Relaxed point defects in LiNbO2 (P63/mmc)

Each is one defect in a periodic cell, named by the atoms that it adds and removes. Nearby atoms may have rearranged, and its site needn't be the most stable one. Unless it was free, the lattice is the bulk crystal's, which may come from another functional.

One interstitial Au atom (AuLi24Nb24O48, charge +1), loosely relaxed in r2SCAN:
97
Lattice="8.7097 5.0285 0 0 10.0571 0 0 0 10.4361" pbc="T T T"
Li 0.013 0.009 0.008
Li 2.903 5.008 0.008
Li 5.874 5.123 0.034
Li 1.394 7.426 0.037
Li 4.409 7.426 0.035
Li 7.128 7.551 0.037
Li 5.786 10.067 0.01
Li 8.631 10.166 0.037
Li 7.375 12.585 0.034
Au 2.855 1.658 0.18
O 5.823 3.364 1.334
O 1.439 5.855 1.307
O 4.361 5.856 1.307
O 7.26 5.881 1.308
O 0.01 8.378 1.308
O 2.898 8.357 1.339
O 5.791 8.378 1.306
O 8.687 8.39 1.337
O 7.25 10.907 1.307
O 1.311 0.759 1.449
O 2.902 3.503 1.438
O 4.484 10.82 1.437
Nb 1.436 4.212 2.696
Nb 4.37 4.213 2.695
Nb 7.266 4.195 2.658
Nb 2.903 6.693 2.658
Nb 5.805 6.704 2.654
Nb 8.678 6.706 2.701
Nb 1.436 9.191 2.701
Nb 4.367 9.192 2.696
Nb 7.249 9.222 2.659
Nb 5.834 11.735 2.695
Nb 8.707 11.732 2.654
Nb 2.903 1.676 2.763
O 1.421 0.821 4.036
O 2.902 3.387 4.033
O 5.827 3.365 4.008
O 1.441 5.88 4.004
O 4.361 5.88 4.004
O 7.237 5.866 4.006
O 2.901 8.353 4.01
O 5.812 8.367 4.005
O 8.685 8.395 4.011
O 4.383 10.878 4.032
O 7.271 10.894 4.004
O 8.697 13.393 4.006
Li 1.424 2.53 5.214
Li 4.384 2.531 5.214
Li 5.815 5.045 5.233
Li 8.67 5.006 5.222
Li 2.902 5.075 5.22
Li 1.441 7.526 5.233
Li 4.365 7.526 5.232
Li 7.238 7.542 5.233
Li 2.903 10.025 5.214
Li 5.847 10.033 5.22
Li 8.7 10.074 5.231
Li 7.277 12.569 5.233
O 2.906 11.734 6.325
O 1.428 4.241 6.422
O 4.382 4.24 6.424
O 8.656 6.701 6.424
O 1.422 9.174 6.424
O 4.387 9.171 6.422
O 5.865 11.73 6.425
O 0.001 6.705 6.483
O 2.905 6.703 6.471
O 5.808 6.705 6.484
O 7.258 9.22 6.47
O 7.261 14.247 6.471
Nb 2.904 3.396 7.665
Nb 1.42 10.876 7.668
Nb 4.392 10.872 7.665
Nb 5.812 3.358 7.772
Nb 1.449 5.879 7.814
Nb 4.358 5.877 7.815
Nb 7.247 5.862 7.814
Nb 2.903 8.377 7.769
Nb 5.815 8.376 7.814
Nb 8.705 8.385 7.767
Nb 7.27 10.891 7.815
Nb 8.702 13.401 7.815
O 2.916 11.738 8.714
O 0.022 1.668 9.104
O 1.472 4.178 9.104
O 4.336 4.174 9.11
O 1.456 9.241 9.106
O 4.354 9.24 9.108
O 5.785 11.724 9.109
O 0.001 6.704 9.186
O 2.905 6.722 9.163
O 5.808 6.705 9.186
O 7.276 9.209 9.164
O 7.247 14.239 9.165
Li 0.879 2.851 10.292
Li 2.91 9.403 10.297
Li 4.886 12.875 10.311

One interstitial Au atom (AuLi24Nb24O48, charge -1), loosely relaxed in r2SCAN:
97
Lattice="8.7097 5.0285 0 0 10.0571 0 0 0 10.4361" pbc="T T T"
Li 5.511 5.08 0.038
Li 7.288 7.472 0.047
Li 1.406 7.604 0.046
Li 5.893 9.946 0.049
Li 7.159 12.289 0.036
Li 4.326 12.549 0.005
Li 1.604 2.921 0.121
Li 2.854 5.161 0.052
Li 4.355 7.528 0.058
Li 3.332 9.987 0.122
Li 8.695 10.061 0.059
Li 7.714 4.453 0.298
Au 0.915 0.528 0.422
O 2.794 1.616 0.644
O 5.81 3.354 1.321
O 1.409 5.897 1.34
O 2.908 8.347 1.312
O 5.81 8.331 1.34
O 8.678 8.406 1.313
O 2.904 3.724 1.365
O 7.083 5.843 1.38
O 4.336 5.908 1.353
O 4.674 10.712 1.363
O 7.283 10.86 1.354
O 8.601 13.269 1.378
Nb 2.929 11.745 2.521
Nb 8.664 6.682 2.647
Nb 1.412 9.182 2.648
Nb 1.431 4.216 2.686
Nb 4.335 4.222 2.696
Nb 2.876 6.723 2.692
Nb 5.773 6.702 2.72
Nb 4.365 9.187 2.686
Nb 7.256 9.191 2.693
Nb 5.827 11.696 2.697
Nb 8.691 11.707 2.72
Nb 7.214 14.218 2.739
O 0.001 3.337 4.013
O 2.877 3.356 3.99
O 7.235 5.85 4.046
O 2.892 8.39 4.016
O 1.448 10.891 3.953
O 4.345 10.87 3.991
O 5.765 13.384 4.042
O 8.683 13.398 4.049
O 1.439 5.873 4.052
O 4.324 5.876 4.053
O 5.804 8.366 4.052
O 7.255 10.865 4.054
Li 1.449 2.477 5.151
Li 4.305 2.485 5.179
Li 2.876 5.036 5.232
Li 8.698 5.022 5.209
Li 7.257 7.528 5.234
Li 1.438 7.55 5.236
Li 5.8 10.029 5.234
Li 2.872 10.074 5.153
Li 5.777 5.016 5.255
Li 4.338 7.543 5.251
Li 8.701 10.043 5.251
Li 7.235 12.553 5.256
O 2.882 1.665 6.379
O 8.664 6.698 6.449
O 1.42 4.218 6.462
O 4.332 4.203 6.455
O 7.219 4.168 6.473
O 2.886 6.697 6.487
O 5.783 6.693 6.487
O 1.424 9.184 6.451
O 4.363 9.178 6.464
O 7.242 9.207 6.487
O 5.806 11.708 6.453
O 8.688 11.718 6.489
Nb 1.428 0.828 7.723
Nb 2.877 3.352 7.744
Nb 4.344 10.879 7.743
Nb 5.764 3.327 7.794
Nb 7.221 5.848 7.805
Nb 1.43 5.87 7.832
Nb 4.333 5.861 7.826
Nb 2.895 8.365 7.8
Nb 5.797 8.358 7.832
Nb 8.695 8.384 7.799
Nb 7.235 10.882 7.826
Nb 8.674 13.392 7.806
O 2.899 1.674 8.877
O 7.18 4.145 9.106
O 4.312 4.164 9.149
O 8.673 6.724 9.072
O 1.45 9.179 9.072
O 4.35 9.214 9.149
O 1.445 4.189 9.15
O 2.889 6.706 9.182
O 5.787 6.677 9.193
O 7.252 9.205 9.181
O 5.762 11.71 9.151
O 8.676 11.728 9.19

One interstitial Au atom (AuLi24Nb24O48, charge -3), loosely relaxed in r2SCAN:
97
Lattice="8.7097 5.0285 0 0 10.0571 0 0 0 10.4361" pbc="T T T"
Li 8.207 4.841 0.029
Li 5.677 4.992 0.026
Li 2.962 5.212 0.003
Li 4.404 7.494 0.013
Li 1.446 7.621 0.01
Li 3.38 9.881 0.023
Li 5.917 10.016 0.024
Li 8.638 10.244 0.007
Li 7.2 12.519 0.014
Li 7.28 7.486 0.072
Li 4.329 12.519 0.062
Li 1.441 3.471 0.262
Au 1.435 1.018 0.607
O 5.8 3.361 1.319
O 1.443 5.83 1.349
O 4.335 5.864 1.314
O 7.15 5.865 1.322
O 2.942 8.342 1.282
O 5.802 8.381 1.318
O 4.449 10.887 1.318
O 7.262 10.896 1.316
O 8.67 13.376 1.28
O 2.949 3.395 1.364
O 8.639 8.43 1.361
Nb 1.46 9.23 2.594
Nb 1.437 4.146 2.741
Nb 4.347 4.195 2.694
Nb 7.247 4.211 2.681
Nb 0.002 6.706 2.669
Nb 2.892 6.697 2.669
Nb 5.774 6.703 2.685
Nb 8.632 6.695 2.717
Nb 4.366 9.227 2.675
Nb 7.247 9.224 2.696
Nb 2.961 11.714 2.693
Nb 5.826 11.741 2.678
O 5.796 3.359 4.026
O 1.442 5.875 4.033
O 4.33 5.871 4.027
O 2.905 8.379 4.007
O 5.795 8.382 4.029
O 1.449 10.875 4.004
O 7.262 10.908 4.022
O 8.696 13.418 4.005
O 2.895 3.372 4.078
O 7.192 5.854 4.068
O 8.688 8.408 4.089
O 4.393 10.887 4.054
Li 5.781 4.983 5.25
Li 1.447 7.542 5.224
Li 4.345 7.511 5.249
Li 5.815 10.015 5.248
Li 7.257 12.542 5.245
Li 1.449 2.479 5.324
Li 4.322 2.499 5.276
Li 2.895 4.969 5.304
Li 7.276 7.526 5.283
Li 0.036 10.017 5.259
Li 2.861 10.016 5.256
Li 8.704 10.003 5.303
O 5.762 6.637 6.447
O 4.383 9.125 6.437
O 5.848 11.666 6.438
O 7.223 14.152 6.446
O 4.327 4.118 6.495
O 2.899 6.666 6.458
O 7.275 9.149 6.498
O 1.45 9.163 6.469
O 8.707 11.692 6.454
O 1.448 4.134 6.597
O 8.689 6.632 6.551
O 2.921 11.661 6.551
Nb 7.157 5.749 7.782
Nb 4.31 5.79 7.82
Nb 1.447 5.89 7.826
Nb 2.913 8.35 7.804
Nb 5.832 8.295 7.817
Nb 4.452 10.776 7.777
Nb 7.293 10.82 7.819
Nb 5.77 13.316 7.813
Nb 8.698 13.375 7.805
Nb 1.451 10.884 7.932
Nb 0.035 3.233 7.968
Nb 2.859 3.231 7.971
O 7.165 14.117 9.145
O 4.344 4.124 9.23
O 8.263 6.418 9.222
O 5.713 6.61 9.158
O 2.925 6.738 9.169
O 1.451 9.122 9.163
O 4.443 9.094 9.156
O 7.265 9.155 9.224
O 3.341 11.447 9.211
O 5.892 11.637 9.159
O 8.682 11.767 9.172
O 1.446 4.605 9.307
O 1.449 2.408 9.364

One interstitial Au atom (AuLi24Nb24O48, charge -2, atomic moments summing to 0.9 μB), loosely relaxed in r2SCAN:
97
Lattice="8.7097 5.0285 0 0 10.0571 0 0 0 10.4361" pbc="T T T"
Li 8.214 4.83 0.017
Li 5.678 4.99 0.017
Li 4.407 7.489 0.002
Li 1.445 7.614 0.005
Li 3.38 9.863 0.015
Li 5.917 10.016 0.015
Li 7.195 12.514 0.003
Li 7.277 7.487 0.055
Li 4.329 12.517 0.051
Li 1.443 3.48 0.262
Au 1.442 1.019 0.601
O 5.797 3.354 1.324
O 4.339 5.865 1.32
O 7.169 5.864 1.333
O 2.931 8.349 1.295
O 5.802 8.382 1.325
O 4.428 10.891 1.332
O 7.26 10.895 1.321
O 8.671 13.379 1.294
O 2.94 3.4 1.377
O 1.444 5.841 1.351
O 8.654 8.431 1.375
Nb 1.449 9.229 2.611
Nb 1.442 4.175 2.738
Nb 4.353 4.199 2.693
Nb 7.246 4.197 2.673
Nb 2.894 6.704 2.67
Nb 5.78 6.704 2.681
Nb 8.651 6.705 2.706
Nb 4.355 9.224 2.672
Nb 7.246 9.229 2.694
Nb 2.944 11.731 2.7
Nb 5.819 11.736 2.679
Nb 8.708 11.734 2.67
O 5.802 3.354 4.017
O 1.444 5.881 4.028
O 4.338 5.872 4.019
O 7.214 5.852 4.043
O 2.898 8.384 3.996
O 5.793 8.381 4.016
O 1.444 10.881 4.003
O 4.379 10.883 4.039
O 7.259 10.904 4.016
O 8.7 13.416 3.995
O 2.9 3.372 4.067
O 8.693 8.402 4.07
Li 1.447 7.538 5.237
Li 1.448 2.478 5.337
Li 4.322 2.496 5.289
Li 2.899 4.969 5.311
Li 5.787 4.982 5.253
Li 4.347 7.51 5.255
Li 7.279 7.525 5.291
Li 0.035 10.02 5.269
Li 2.86 10.02 5.269
Li 5.813 10.013 5.253
Li 8.702 10 5.311
Li 7.255 12.538 5.255
O 5.767 6.636 6.448
O 4.38 9.126 6.441
O 5.839 11.666 6.442
O 7.222 14.156 6.45
O 4.325 4.118 6.497
O 2.9 6.665 6.457
O 7.277 9.149 6.499
O 1.449 9.163 6.474
O 8.706 11.692 6.454
O 1.449 4.132 6.597
O 8.693 6.634 6.56
O 2.914 11.662 6.562
Nb 4.313 5.792 7.818
Nb 7.161 5.751 7.784
Nb 1.446 5.888 7.822
Nb 2.911 8.345 7.805
Nb 5.835 8.293 7.816
Nb 4.446 10.778 7.782
Nb 7.289 10.822 7.818
Nb 5.767 13.317 7.815
Nb 8.697 13.371 7.806
Nb 1.447 10.875 7.937
Nb 0.04 3.238 7.969
Nb 2.859 3.24 7.971
O 7.164 14.116 9.144
O 4.343 4.128 9.23
O 8.278 6.407 9.221
O 5.719 6.609 9.156
O 2.924 6.735 9.167
O 1.449 9.118 9.168
O 4.442 9.092 9.153
O 7.266 9.155 9.223
O 3.324 11.439 9.214
O 5.884 11.637 9.16
O 8.683 11.764 9.17
O 1.448 4.6 9.298
O 1.447 2.411 9.368
Li 2.966 5.217 10.431
Li 8.637 10.248 10.433

One interstitial Au atom (AuLi24Nb24O48, atomic moments summing to 0.8 μB), loosely relaxed in r2SCAN:
97
Lattice="8.7097 5.0285 0 0 10.0571 0 0 0 10.4361" pbc="T T T"
Li 0.023 0.014 0.008
Li 2.903 4.996 0.011
Li 5.878 5.12 0.046
Li 1.401 7.427 0.048
Li 4.402 7.426 0.046
Li 7.131 7.558 0.048
Li 5.775 10.074 0.011
Li 8.628 10.159 0.047
Li 7.372 12.589 0.046
Au 2.876 1.668 0.218
O 5.833 3.37 1.331
O 1.433 5.866 1.311
O 4.368 5.869 1.31
O 7.244 5.881 1.312
O 2.899 8.345 1.331
O 0.002 8.363 1.312
O 5.796 8.369 1.309
O 8.677 8.397 1.331
O 7.262 10.907 1.309
O 2.909 3.598 1.436
O 1.224 10.762 1.432
O 4.564 10.779 1.435
Nb 2.904 1.677 2.718
Nb 1.436 4.216 2.694
Nb 4.372 4.222 2.698
Nb 7.263 4.194 2.666
Nb 2.905 6.695 2.665
Nb 5.803 6.703 2.665
Nb 8.677 6.702 2.696
Nb 1.432 9.191 2.697
Nb 4.37 9.19 2.695
Nb 7.251 9.223 2.665
Nb 5.841 11.733 2.698
Nb 8.706 11.731 2.665
O 1.427 0.825 4.027
O 2.901 3.383 4.028
O 5.827 3.365 4.015
O 1.442 5.881 4.017
O 4.36 5.884 4.02
O 7.238 5.866 4.018
O 2.901 8.354 4.013
O 5.815 8.366 4.018
O 8.685 8.394 4.014
O 4.38 10.878 4.028
O 7.274 10.892 4.02
O 8.696 13.394 4.019
Li 1.436 2.524 5.192
Li 4.371 2.523 5.192
Li 5.815 5.043 5.23
Li 8.676 5.009 5.213
Li 2.902 5.068 5.212
Li 1.442 7.528 5.228
Li 4.363 7.53 5.228
Li 7.241 7.543 5.228
Li 2.903 10.038 5.192
Li 5.84 10.036 5.212
Li 8.701 10.07 5.227
Li 7.274 12.57 5.229
O 2.905 1.677 6.313
O 1.427 4.241 6.421
O 4.382 4.24 6.423
O 8.655 6.701 6.421
O 1.422 9.172 6.422
O 4.385 9.17 6.421
O 5.864 11.731 6.422
O 0.001 6.703 6.482
O 2.904 6.703 6.47
O 5.808 6.704 6.483
O 7.257 9.22 6.469
O 7.26 14.247 6.471
Nb 1.42 0.82 7.664
Nb 2.903 3.391 7.664
Nb 4.387 10.875 7.662
Nb 5.811 3.355 7.771
Nb 1.449 5.878 7.813
Nb 4.356 5.878 7.814
Nb 7.247 5.864 7.813
Nb 2.903 8.376 7.768
Nb 5.813 8.376 7.813
Nb 8.704 8.383 7.768
Nb 7.267 10.891 7.814
Nb 8.701 13.399 7.814
O 2.909 11.734 8.701
O 0.021 1.669 9.1
O 1.469 4.176 9.101
O 4.34 4.176 9.104
O 1.456 9.238 9.101
O 4.351 9.241 9.103
O 5.785 11.725 9.104
O 0 6.702 9.187
O 2.904 6.72 9.164
O 5.808 6.706 9.187
O 7.275 9.209 9.165
O 7.247 14.239 9.164
Li 0.902 2.834 10.306
Li 4.875 2.814 10.32
Li 2.904 9.43 10.31

One interstitial Au atom (AuLi24Nb24O48, charge +1), loosely relaxed in HSE06:
97
Lattice="8.7097 5.0285 0 0 10.0571 0 0 0 10.4361" pbc="T T T"
Li 0.019 0.012 0.008
Li 2.902 5 0.009
Li 5.883 5.126 0.036
Li 1.396 7.418 0.038
Li 4.409 7.415 0.036
Li 7.12 7.557 0.039
Li 5.78 10.071 0.01
Li 8.622 10.171 0.038
Li 7.381 12.591 0.035
Au 2.848 1.655 0.175
O 5.82 3.363 1.349
O 1.44 5.855 1.326
O 4.359 5.856 1.326
O 7.261 5.88 1.328
O 0.01 8.379 1.328
O 5.79 8.38 1.326
O 7.249 10.907 1.326
O 2.898 8.359 1.353
O 8.689 8.39 1.353
O 4.47 10.829 1.449
O 1.324 0.765 1.461
O 2.902 3.487 1.451
Nb 1.439 4.21 2.696
Nb 4.366 4.209 2.695
Nb 7.264 4.193 2.659
Nb 2.901 6.696 2.659
Nb 5.804 6.705 2.656
Nb 8.683 6.705 2.7
Nb 1.439 9.194 2.7
Nb 4.364 9.198 2.695
Nb 7.249 9.223 2.66
Nb 5.828 11.733 2.695
Nb 8.708 11.732 2.657
Nb 2.903 1.675 2.765
O 1.42 0.82 4.021
O 2.902 3.386 4.018
O 5.825 3.365 3.992
O 1.442 5.88 3.988
O 4.359 5.881 3.987
O 7.238 5.866 3.989
O 2.902 8.355 3.994
O 5.812 8.368 3.988
O 8.686 8.394 3.995
O 4.383 10.878 4.017
O 7.271 10.894 3.988
O 8.698 13.394 3.99
Li 1.426 2.528 5.213
Li 4.382 2.53 5.213
Li 5.814 5.045 5.233
Li 8.671 5.006 5.222
Li 2.903 5.074 5.22
Li 1.441 7.527 5.233
Li 4.366 7.528 5.232
Li 7.239 7.542 5.232
Li 2.903 10.027 5.214
Li 5.846 10.034 5.22
Li 8.701 10.074 5.232
Li 7.276 12.569 5.233
O 2.906 11.734 6.343
O 1.429 4.24 6.438
O 4.383 4.241 6.44
O 8.657 6.701 6.439
O 1.423 9.174 6.441
O 4.388 9.172 6.439
O 5.865 11.731 6.439
O 0.002 6.705 6.503
O 2.906 6.701 6.488
O 5.809 6.704 6.502
O 7.256 9.221 6.487
O 7.262 14.248 6.488
Nb 1.421 0.82 7.67
Nb 2.906 3.392 7.668
Nb 4.392 10.878 7.667
Nb 5.811 3.355 7.771
Nb 1.452 5.875 7.812
Nb 4.358 5.876 7.814
Nb 7.251 5.862 7.813
Nb 2.905 8.377 7.767
Nb 5.814 8.375 7.813
Nb 8.707 8.384 7.765
Nb 7.267 10.893 7.813
Nb 8.702 13.407 7.813
O 2.916 11.738 8.718
O 0.024 1.671 9.086
O 1.471 4.174 9.085
O 4.338 4.171 9.091
O 2.906 6.72 9.146
O 1.46 9.241 9.087
O 4.352 9.242 9.087
O 7.275 9.211 9.145
O 5.783 11.726 9.091
O 7.248 14.241 9.147
O 0.002 6.705 9.168
O 5.81 6.705 9.169
Li 0.867 2.859 10.29
Li 2.911 9.39 10.294
Li 4.892 12.879 10.309

One interstitial Au atom (AuLi24Nb24O48, atomic moments summing to 0.8 μB), loosely relaxed in HSE06:
97
Lattice="8.7097 5.0285 0 0 10.0571 0 0 0 10.4361" pbc="T T T"
Li 0.029 0.017 0.012
Li 2.902 4.988 0.015
Li 5.768 10.078 0.015
Li 5.884 5.123 0.052
Li 1.402 7.421 0.052
Li 4.401 7.42 0.051
Li 7.125 7.562 0.052
Li 8.623 10.162 0.051
Li 7.379 12.593 0.05
Au 2.878 1.67 0.212
O 5.832 3.369 1.346
O 1.433 5.867 1.33
O 4.368 5.871 1.331
O 7.243 5.88 1.332
O 2.901 8.347 1.345
O 0.001 8.362 1.332
O 5.797 8.369 1.329
O 8.677 8.398 1.345
O 7.264 10.907 1.33
O 2.908 3.591 1.445
O 1.229 10.764 1.44
O 4.559 10.782 1.444
Nb 1.434 4.219 2.693
Nb 4.373 4.222 2.697
Nb 7.261 4.192 2.668
Nb 2.902 6.7 2.667
Nb 5.804 6.706 2.669
Nb 8.675 6.704 2.694
Nb 1.433 9.186 2.694
Nb 4.371 9.189 2.694
Nb 7.252 9.223 2.667
Nb 2.907 11.734 2.716
Nb 5.842 11.732 2.697
Nb 8.709 11.73 2.669
O 1.426 0.823 4.007
O 2.901 3.386 4.01
O 5.825 3.364 3.999
O 1.443 5.881 4.003
O 4.359 5.885 4.005
O 7.239 5.865 4.003
O 2.902 8.357 3.997
O 5.815 8.367 4.004
O 8.687 8.393 3.997
O 4.382 10.877 4.011
O 7.276 10.892 4.006
O 8.696 13.394 4.004
Li 1.44 2.52 5.185
Li 4.366 2.52 5.187
Li 5.813 5.042 5.228
Li 8.676 5.009 5.21
Li 2.902 5.067 5.21
Li 1.443 7.529 5.227
Li 4.363 7.532 5.227
Li 7.243 7.542 5.226
Li 2.903 10.044 5.186
Li 5.84 10.036 5.209
Li 8.703 10.069 5.226
Li 7.273 12.569 5.228
O 2.903 1.676 6.331
O 1.428 4.239 6.438
O 4.381 4.239 6.44
O 8.656 6.7 6.437
O 1.422 9.173 6.438
O 4.385 9.172 6.438
O 5.862 11.731 6.438
O 0.001 6.704 6.502
O 2.905 6.701 6.487
O 5.808 6.704 6.501
O 7.256 9.22 6.486
O 7.26 14.247 6.488
Nb 1.422 0.821 7.668
Nb 2.904 3.385 7.668
Nb 4.383 10.88 7.666
Nb 5.808 3.354 7.769
Nb 1.45 5.874 7.812
Nb 4.357 5.875 7.813
Nb 7.25 5.862 7.812
Nb 2.902 8.377 7.767
Nb 5.813 8.376 7.812
Nb 8.707 8.382 7.766
Nb 7.264 10.891 7.812
Nb 8.701 13.405 7.812
O 2.907 11.733 8.709
O 0.02 1.671 9.081
O 1.467 4.173 9.082
O 4.341 4.174 9.085
O 2.905 6.718 9.145
O 1.458 9.238 9.082
O 4.349 9.24 9.083
O 7.273 9.21 9.145
O 5.785 11.727 9.085
O 7.247 14.24 9.146
O 0.001 6.703 9.168
O 5.809 6.705 9.169
Li 0.895 2.836 10.306
Li 4.885 2.82 10.318
Li 2.904 9.423 10.31

One interstitial Au atom (AuLi24Nb24O48, charge -1), loosely relaxed in HSE06:
97
Lattice="8.7097 5.0285 0 0 10.0571 0 0 0 10.4361" pbc="T T T"
Li 5.509 5.08 0.037
Li 7.288 7.474 0.047
Li 1.406 7.603 0.049
Li 7.157 12.285 0.037
Li 4.327 12.55 0.002
Li 1.608 2.924 0.123
Li 2.853 5.158 0.056
Li 4.354 7.527 0.061
Li 5.889 9.946 0.055
Li 3.335 9.989 0.124
Li 8.694 10.061 0.062
Li 7.719 14.512 0.292
Au 0.924 0.533 0.409
O 2.799 1.619 0.634
O 5.81 3.355 1.344
O 2.909 8.341 1.336
O 8.676 8.408 1.335
O 2.901 3.721 1.38
O 7.091 5.839 1.393
O 1.408 5.898 1.361
O 4.341 5.904 1.372
O 5.81 8.328 1.362
O 4.668 10.711 1.377
O 7.28 10.863 1.374
O 8.599 13.276 1.394
Nb 2.936 11.75 2.512
Nb 8.651 6.681 2.644
Nb 1.405 9.186 2.642
Nb 1.429 4.221 2.688
Nb 4.335 4.227 2.697
Nb 7.217 4.17 2.737
Nb 2.879 6.713 2.695
Nb 5.778 6.695 2.722
Nb 4.37 9.185 2.688
Nb 7.255 9.19 2.696
Nb 5.826 11.695 2.698
Nb 8.689 11.706 2.723
O 1.447 0.837 3.931
O 0.001 3.339 3.997
O 5.765 3.327 4.024
O 2.878 3.358 3.97
O 1.437 5.874 4.038
O 4.327 5.876 4.04
O 7.234 5.85 4.034
O 2.891 8.389 3.997
O 5.804 8.362 4.038
O 4.345 10.87 3.971
O 7.253 10.865 4.039
O 8.681 13.397 4.034
Li 1.451 2.476 5.145
Li 2.869 10.076 5.144
Li 4.305 2.485 5.175
Li 2.876 5.037 5.233
Li 8.7 5.024 5.205
Li 7.257 7.527 5.236
Li 1.436 7.55 5.235
Li 5.798 10.028 5.233
Li 5.779 5.017 5.257
Li 4.337 7.542 5.251
Li 8.7 10.043 5.252
Li 7.234 12.553 5.256
O 2.884 1.666 6.389
O 1.419 4.218 6.48
O 4.335 4.204 6.471
O 2.885 6.697 6.506
O 5.781 6.694 6.508
O 8.666 6.699 6.463
O 1.423 9.183 6.463
O 4.36 9.176 6.478
O 7.24 9.208 6.504
O 5.807 11.708 6.47
O 8.687 11.716 6.508
O 7.222 14.225 6.49
Nb 2.881 3.351 7.743
Nb 1.432 10.882 7.724
Nb 4.338 10.874 7.742
Nb 5.762 3.327 7.793
Nb 1.43 5.872 7.834
Nb 4.328 5.856 7.827
Nb 7.228 5.851 7.806
Nb 2.889 8.372 7.801
Nb 5.798 8.364 7.833
Nb 8.69 8.379 7.8
Nb 7.237 10.879 7.827
Nb 8.681 13.39 7.807
O 2.896 1.672 8.867
O 1.444 4.184 9.131
O 4.315 4.162 9.131
O 8.682 6.716 9.058
O 1.445 9.188 9.06
O 4.345 9.215 9.132
O 5.761 11.71 9.13
O 7.186 14.203 9.089
O 2.888 6.706 9.167
O 5.788 6.679 9.175
O 7.25 9.204 9.167
O 8.677 11.727 9.175

One interstitial Au atom (AuLi24Nb24O48, charge -2, atomic moments summing to 0.9 μB), loosely relaxed in HSE06:
97
Lattice="8.7097 5.0285 0 0 10.0571 0 0 0 10.4361" pbc="T T T"
Li 8.211 4.838 0.012
Li 5.677 4.989 0.016
Li 1.445 7.617 0.002
Li 3.383 9.869 0.01
Li 5.919 10.016 0.014
Li 4.324 12.513 0.048
Li 7.283 7.484 0.052
Li 1.444 3.476 0.256
Au 1.444 1.023 0.598
O 5.795 3.353 1.341
O 4.337 5.864 1.339
O 7.169 5.863 1.349
O 2.931 8.35 1.312
O 5.804 8.381 1.342
O 4.428 10.89 1.348
O 7.262 10.894 1.341
O 8.67 13.38 1.311
O 2.935 3.399 1.4
O 1.444 5.841 1.369
O 8.66 8.43 1.399
Nb 1.448 9.217 2.613
Nb 1.444 4.177 2.74
Nb 4.35 4.195 2.695
Nb 7.247 4.197 2.672
Nb 0.002 6.711 2.67
Nb 2.89 6.707 2.67
Nb 5.786 6.707 2.681
Nb 8.641 6.71 2.712
Nb 4.356 9.224 2.672
Nb 7.246 9.223 2.696
Nb 2.956 11.737 2.707
Nb 5.813 11.736 2.679
O 5.804 3.354 4
O 7.209 5.846 4.028
O 1.445 5.884 4.011
O 4.338 5.873 4
O 2.898 8.385 3.977
O 5.791 8.381 4.001
O 1.445 10.879 3.983
O 4.384 10.878 4.024
O 7.26 10.905 3.997
O 8.699 13.416 3.978
O 2.9 3.379 4.053
O 8.696 8.411 4.056
Li 1.447 7.541 5.239
Li 1.448 2.476 5.338
Li 4.32 2.495 5.291
Li 2.899 4.968 5.314
Li 5.783 4.98 5.253
Li 4.347 7.51 5.254
Li 7.282 7.525 5.292
Li 0.036 10.022 5.268
Li 2.859 10.023 5.269
Li 5.816 10.011 5.254
Li 8.703 9.998 5.314
Li 7.255 12.536 5.254
O 4.32 4.114 6.517
O 5.765 6.635 6.463
O 2.899 6.666 6.471
O 4.382 9.126 6.455
O 7.282 9.145 6.519
O 1.449 9.171 6.492
O 5.84 11.665 6.458
O 8.707 11.692 6.469
O 7.22 14.154 6.464
O 1.449 4.126 6.625
O 8.694 6.635 6.584
O 2.913 11.663 6.588
Nb 4.311 5.79 7.818
Nb 7.16 5.75 7.78
Nb 1.447 5.888 7.822
Nb 2.909 8.346 7.804
Nb 5.836 8.292 7.815
Nb 4.446 10.776 7.78
Nb 7.291 10.82 7.818
Nb 5.766 13.317 7.815
Nb 8.698 13.372 7.804
Nb 1.445 10.877 7.945
Nb 0.04 3.234 7.976
Nb 2.858 3.238 7.979
O 5.723 6.608 9.136
O 2.922 6.733 9.149
O 1.447 9.118 9.149
O 4.436 9.096 9.135
O 5.88 11.637 9.141
O 7.169 14.121 9.126
O 4.346 4.128 9.215
O 8.288 6.415 9.196
O 7.262 9.155 9.209
O 3.314 11.449 9.19
O 8.685 11.761 9.152
O 1.448 4.591 9.284
O 1.446 2.413 9.366
Li 2.964 5.218 10.428
Li 4.409 7.487 10.433
Li 8.64 10.248 10.43
Li 7.194 12.512 10.434
